Relaxed structures: In0.0625Al0.1875Ga0.75Sb/AlSb on Al0.5625Ga0.4375Sb(001)

Each layer is strained to the substrate's lattice, and an alloy is one quasirandom cell.

Bulk In0.0625Al0.1875Ga0.75Sb, strained in its (001) plane (3 Al, 12 Ga, 1 In and 16 Sb atoms), relaxed in r2SCAN+rVV10:
32
Lattice="8.6833 0 0 0 8.6833 0 0 0 12.3037" pbc="T T T"
In 0.003 0 0.767
Ga 0.009 4.346 0.761
Ga 4.334 4.343 0.765
Ga 4.329 8.681 0.768
Sb 2.171 4.345 2.31
Sb 6.515 4.342 2.287
Sb 2.252 -0.001 2.39
Sb 6.42 0.001 2.372
Ga 2.189 2.191 3.873
Al 6.5 2.19 3.864
Ga 2.188 6.495 3.871
Al 6.5 6.495 3.863
Sb 0.011 2.171 5.391
Sb 4.337 2.185 5.415
Sb 0.013 6.512 5.387
Sb 4.334 6.499 5.411
Ga 0.009 4.345 6.922
Ga 4.334 4.345 6.925
Ga 0.008 8.68 6.925
Ga 4.334 8.68 6.928
Sb 2.185 4.341 8.443
Sb 6.499 4.346 8.427
Sb 2.171 0 8.467
Sb 6.512 8.672 8.451
Ga 2.19 2.186 9.976
Al 6.495 2.182 9.973
Ga 2.187 6.497 9.974
Ga 6.492 6.494 9.97
Sb 4.331 2.17 11.541
Sb 0.01 2.258 11.46
Sb -0.001 6.43 11.453
Sb 4.337 6.512 11.532

A superlattice of the two layers (29 Al, 17 Ga, 2 In and 48 Sb atoms), relaxed in r2SCAN:
96
Lattice="8.6833 0 0 0 8.6833 0 0 0 37.0213" pbc="T T T"
In 0 0.001 0.767
Ga 4.331 0 0.776
Ga 0.006 4.341 0.767
Ga 4.337 4.341 0.775
Sb 2.171 4.341 2.314
Sb 6.515 4.341 2.297
Sb 2.251 0.001 2.393
Sb 6.421 0 2.378
Ga 2.19 2.19 3.878
Al 6.503 2.189 3.87
Ga 2.189 6.493 3.874
Al 6.502 6.494 3.869
Sb 0.011 2.171 5.397
Sb 4.339 2.184 5.419
Sb 0.013 6.512 5.392
Sb 4.336 6.499 5.414
Ga 0.009 4.344 6.928
Ga 4.335 4.344 6.931
Ga 0.009 8.68 6.93
Ga 4.335 8.68 6.932
Sb 2.185 4.341 8.448
Sb 6.5 4.345 8.433
Sb 2.172 0 8.47
Sb 6.513 8.673 8.455
Ga 2.19 2.185 9.981
Al 6.497 2.182 9.979
Ga 2.188 6.498 9.978
Ga 6.495 6.495 9.971
Sb 4.333 2.169 11.543
Sb 0.011 2.256 11.465
Sb 0.001 6.431 11.456
Sb 4.34 6.512 11.533
Ga 0.009 4.346 13.066
Ga 4.337 4.344 13.067
In 0.003 8.682 13.081
Ga 4.332 8.68 13.073
Sb 2.175 4.346 14.61
Sb 6.513 4.343 14.589
Sb 6.417 0 14.681
Sb 2.259 8.68 14.698
Ga 2.195 2.194 16.171
Al 6.496 2.194 16.166
Ga 2.195 6.49 16.178
Al 6.496 6.491 16.166
Sb 0.01 2.174 17.682
Sb 4.339 2.197 17.726
Sb 0.008 6.51 17.685
Sb 4.34 6.488 17.729
Al 0.007 0.001 19.228
Al 4.337 0.001 19.239
Al 0.006 4.341 19.234
Al 4.335 4.342 19.287
Sb 2.169 0.001 20.786
Sb 6.516 0.001 20.776
Sb 2.157 4.342 20.805
Sb 6.526 4.342 20.794
Al 2.167 2.167 22.337
Al 6.517 2.167 22.331
Al 2.167 6.517 22.337
Al 6.517 6.517 22.33
Sb 4.343 2.171 23.874
Sb 8.681 2.169 23.88
Sb 4.343 6.514 23.873
Sb 8.681 6.515 23.88
Al 4.342 0 25.419
Al 8.682 0 25.421
Al 4.342 4.342 25.42
Al 8.682 4.342 25.421
Sb 2.168 0 26.96
Sb 6.513 0 26.962
Sb 2.17 4.342 26.965
Sb 6.512 4.342 26.967
Al 2.166 2.168 28.507
Al 6.515 2.168 28.507
Al 2.166 6.517 28.507
Al 6.515 6.516 28.507
Sb 4.34 2.159 30.041
Sb 4.34 6.525 30.041
Sb 8.682 2.169 30.059
Sb 8.682 6.515 30.059
Al 4.341 0 31.605
Al 8.681 0 31.611
Al 4.34 4.342 31.557
Al 8.681 4.342 31.602
Sb 2.193 4.342 33.115
Sb 6.486 4.342 33.118
Sb 2.172 0 33.157
Sb 6.508 0 33.16
Al 2.19 2.19 34.68
Al 6.489 2.19 34.684
Al 2.19 6.494 34.68
Al 6.489 6.494 34.685
Sb 0 2.261 36.172
Sb 0.001 6.423 36.172
Sb 4.337 2.172 36.262
Sb 4.336 6.512 36.263
